Relaxed structures: Ibam Na3AgO2(110) on F-43m InP(110)

2 cells of Na3AgO2(110) on 3 of InP(110), with [001] along [001]; the film is strained by +3.6% and +0.9% in the plane and −1.4% along its normal. The learned potential PET-MAD placed the film on the substrate, for up to three pairs of terminations. DFT then relaxed up to 6 Å on each side of the interface, with the rest of the substrate held and the rest of the film rigid, and the same atoms of each slab alone.

The interface (20 Ag, 33 In, 60 Na, 40 O and 33 P atoms), relaxed in r2SCAN+rVV10:
186
Lattice="0 5.886 0 -12.4861 0 0 0 0 60.48" pbc="T T F"
P -10.407 4.235 7.372
P -6.245 4.235 7.372
P -2.083 4.235 7.372
In -8.327 5.468 8.033
In -4.165 5.468 8.033
In -0.003 5.468 8.033
In -10.403 2.93 9.592
In -6.24 2.93 9.592
In -2.079 2.93 9.592
P -12.484 1.466 9.692
P -8.322 1.466 9.692
P -4.16 1.466 9.692
P -10.404 4.383 11.726
P -6.242 4.383 11.726
P -2.08 4.383 11.726
In -12.484 5.865 11.786
In -8.322 5.865 11.786
In -4.16 5.865 11.786
P -8.324 1.472 13.832
P -4.162 1.472 13.832
P 0 1.472 13.832
In -10.405 2.943 13.832
In -6.243 2.943 13.832
In -2.081 2.943 13.832
In -8.324 0 15.913
In -4.162 0 15.913
In 0 0 15.913
P -10.405 4.415 15.913
P -6.243 4.415 15.913
P -2.081 4.415 15.913
P -8.324 1.472 17.994
P -4.162 1.472 17.994
P 0 1.472 17.994
In -10.405 2.943 17.994
In -6.243 2.943 17.994
In -2.081 2.943 17.994
In -8.324 0 20.075
In -4.162 0 20.075
In 0 0 20.075
P -10.405 4.415 20.075
P -6.243 4.415 20.075
P -2.081 4.415 20.075
P -8.324 1.472 22.156
P -4.162 1.472 22.156
P 0 1.472 22.156
In -10.405 2.943 22.156
In -6.243 2.943 22.156
In -2.081 2.943 22.156
P -6.263 4.426 24.219
P -2.079 4.43 24.2
In -12.474 5.878 24.214
In -4.153 5.884 24.232
In -8.351 0.017 24.266
P -10.393 4.403 24.263
P -12.473 1.589 26.19
In -6.308 2.806 26.175
P -4.145 1.476 26.305
In -2.074 3.04 26.319
In -10.374 2.988 26.387
P -8.374 1.344 26.461
In -12.358 0.101 28.181
In -4.327 5.622 28.187
P -2.02 4.574 28.35
P -6.205 3.964 28.368
In -8.198 5.491 28.475
P -10.459 4.357 28.621
Na -9.852 1.767 29.46
Na -3.653 2.529 29.451
O -12.04 1.285 29.915
O -4.773 0.624 30.001
Na -0.788 3.09 30.247
Na -6.582 1.902 30.304
O -8.234 0.423 30.42
Na -1.494 0.401 30.736
Ag -11.253 4.888 31.009
Na -6.497 4.867 30.952
O -2.525 2.39 31.457
Ag -11.132 1.917 31.822
Ag -4.189 5.869 31.881
Ag -4.489 2.804 32.05
O -6.571 2.935 32.424
O -0.217 5.429 32.526
Na -8.274 1.24 32.644
Na -8.542 4.048 32.821
Na -1.985 4.006 32.937
Na -1.907 1.065 33.155
O -10.113 2.487 33.605
O -3.752 5.509 33.851
Na -11.929 3.97 34.125
Na -5.767 1.189 34.184
Na -5.765 4.168 34.223
Na -11.936 0.991 34.269
O -7.682 5.567 34.562
O -1.36 2.578 34.65
Na -9.357 1.086 35.434
Na -3.113 1.104 35.434
Na -9.356 4.047 35.434
Na -3.114 4.029 35.434
O -4.952 2.561 35.917
O -11.195 5.504 35.917
Ag -6.962 2.569 36.577
Ag -0.713 2.569 36.573
Ag -6.956 5.512 36.573
Ag -0.719 5.512 36.577
O -8.973 2.577 37.231
O -2.73 5.52 37.231
Na -10.806 1.109 37.71
Na -4.564 1.091 37.713
Na -10.807 4.034 37.713
Na -4.563 4.052 37.71
O -0.042 2.568 38.538
O -6.285 5.511 38.538
Na -8.211 1.097 38.953
Na -1.969 1.098 38.954
Na -8.212 4.041 38.954
Na -1.968 4.04 38.953
O -3.896 2.573 39.37
O -10.139 5.516 39.37
Na -11.862 1.086 40.195
Na -5.618 1.104 40.195
Na -11.861 4.047 40.195
Na -5.619 4.029 40.195
O -7.456 2.561 40.678
O -1.213 5.504 40.678
Ag -9.466 2.569 41.338
Ag -3.218 2.569 41.334
Ag -9.461 5.512 41.334
Ag -3.223 5.512 41.338
O -11.478 2.577 41.992
O -5.235 5.52 41.992
Na -7.069 1.091 42.474
Na -0.825 1.109 42.471
Na -0.826 4.034 42.474
Na -7.068 4.052 42.471
O -2.547 2.568 43.299
O -8.79 5.511 43.299
Na -10.716 1.097 43.714
Na -4.474 1.098 43.715
Na -10.717 4.041 43.715
Na -4.473 4.04 43.714
O -6.4 2.573 44.131
O -0.157 5.516 44.131
Na -8.122 1.104 44.956
Na -1.88 1.086 44.956
Na -8.123 4.029 44.956
Na -1.879 4.047 44.956
O -9.961 2.561 45.439
O -3.718 5.504 45.439
Ag -11.971 2.569 46.099
Ag -5.723 2.569 46.094
Ag -11.966 5.512 46.094
Ag -5.728 5.512 46.099
O -1.496 2.577 46.753
O -7.739 5.52 46.753
Na -9.573 1.091 47.235
Na -3.329 1.109 47.232
Na -3.33 4.034 47.235
Na -9.572 4.052 47.232
O -5.059 2.58 48.059
O -11.302 5.523 48.059
Na -6.977 1.126 48.474
Na -0.724 1.12 48.486
Na -6.967 4.063 48.486
Na -0.734 4.069 48.474
O -8.927 2.556 48.851
O -2.684 5.499 48.851
Na -10.594 1.091 49.716
Na -4.381 1.069 49.71
Na -10.624 4.011 49.71
Na -4.351 4.034 49.716
O -12.402 2.626 50.306
O -6.159 5.569 50.306
Ag -8.225 2.656 50.799
Ag -1.982 5.6 50.799
Ag -1.964 2.641 50.865
Ag -8.207 5.584 50.865
O -3.987 2.479 51.502
O -10.23 5.422 51.502
Na -11.883 1.097 52.048
Na -5.975 1.321 52.002
Na -5.64 4.04 52.048
Na -12.218 4.264 52.002
O -7.423 2.883 52.66
O -1.18 5.826 52.66
Na -2.788 1.344 53.142
Na -9.031 4.287 53.142

The strained slab of Ibam Na3AgO2(110) alone (20 Ag, 60 Na and 40 O atoms), relaxed in r2SCAN+rVV10:
120
Lattice="0 5.886 0 -12.4861 0 0 0 0 38.4" pbc="T T F"
Na -9.882 0.855 7.409
Na -3.639 3.797 7.409
O -11.501 2.257 7.85
O -5.259 5.198 7.85
Na -0.782 1.09 8.49
Na -7.027 4.032 8.488
Na -6.705 0.863 8.552
Na -0.462 3.807 8.55
O -2.451 2.64 9.009
O -8.694 5.583 9.008
Ag -10.704 2.477 9.72
Ag -4.476 2.48 9.667
Ag -10.719 5.424 9.667
Ag -4.461 5.418 9.72
O -6.531 2.507 10.218
O -0.287 5.45 10.218
Na -8.317 1.111 10.803
Na -2.096 1.087 10.802
Na -8.338 4.031 10.803
Na -2.073 4.053 10.803
O -10.011 2.571 11.671
O -3.768 5.513 11.671
Na -11.968 1.065 12.034
Na -5.719 1.059 12.049
Na -11.962 4.003 12.05
Na -5.724 4.008 12.034
O -1.39 2.549 12.468
O -7.633 5.492 12.468
Na -9.361 1.074 13.297
Na -3.117 1.093 13.297
Na -9.36 4.036 13.297
Na -3.118 4.017 13.297
O -4.955 2.55 13.781
O -11.198 5.492 13.781
Ag -6.965 2.557 14.44
Ag -0.717 2.558 14.436
Ag -6.96 5.501 14.436
Ag -0.722 5.5 14.44
O -8.977 2.566 15.094
O -2.733 5.509 15.094
Na -10.81 1.097 15.573
Na -4.567 1.079 15.576
Na -10.811 4.022 15.576
Na -4.567 4.04 15.573
O -0.046 2.556 16.401
O -6.289 5.499 16.401
Na -8.215 1.086 16.816
Na -1.972 1.087 16.817
Na -8.216 4.03 16.817
Na -1.972 4.029 16.816
O -3.899 2.561 17.233
O -10.142 5.504 17.233
Na -11.865 1.074 18.058
Na -5.621 1.093 18.058
Na -11.864 4.036 18.058
Na -5.622 4.017 18.058
O -7.46 2.55 18.541
O -1.217 5.492 18.541
Ag -9.47 2.557 19.201
Ag -3.221 2.558 19.197
Ag -9.465 5.501 19.197
Ag -3.227 5.5 19.201
O -11.481 2.566 19.855
O -5.238 5.509 19.855
Na -7.072 1.079 20.337
Na -0.828 1.097 20.334
Na -7.071 4.04 20.334
Na -0.829 4.022 20.337
O -2.55 2.556 21.162
O -8.793 5.499 21.162
Na -10.72 1.086 21.577
Na -4.477 1.087 21.578
Na -10.72 4.03 21.578
Na -4.477 4.029 21.577
O -6.404 2.561 21.994
O -0.161 5.504 21.994
Na -8.126 1.093 22.819
Na -1.884 1.074 22.819
Na -8.127 4.017 22.819
Na -1.883 4.036 22.819
O -9.965 2.55 23.302
O -3.721 5.492 23.302
Ag -11.975 2.557 23.962
Ag -5.726 2.558 23.958
Ag -11.969 5.501 23.958
Ag -5.731 5.5 23.962
O -1.5 2.566 24.616
O -7.743 5.509 24.616
Na -9.577 1.079 25.098
Na -3.333 1.097 25.095
Na -9.576 4.04 25.095
Na -3.334 4.022 25.098
O -5.062 2.568 25.922
O -11.305 5.511 25.922
Na -6.981 1.115 26.337
Na -0.728 1.109 26.349
Na -6.971 4.052 26.349
Na -0.738 4.058 26.337
O -8.93 2.545 26.714
O -2.687 5.488 26.714
Na -10.597 1.08 27.579
Na -4.385 1.057 27.573
Na -10.628 4 27.573
Na -4.354 4.023 27.579
O -12.405 2.615 28.169
O -6.162 5.558 28.169
Ag -8.228 2.645 28.663
Ag -1.967 2.63 28.728
Ag -8.21 5.573 28.728
Ag -1.985 5.588 28.663
O -3.99 2.467 29.365
O -10.234 5.41 29.365
Na -11.887 1.085 29.911
Na -5.979 1.31 29.866
Na -5.644 4.029 29.911
Na -12.222 4.253 29.866
O -7.427 2.872 30.523
O -1.184 5.815 30.523
Na -2.791 1.332 31.005
Na -9.034 4.275 31.005
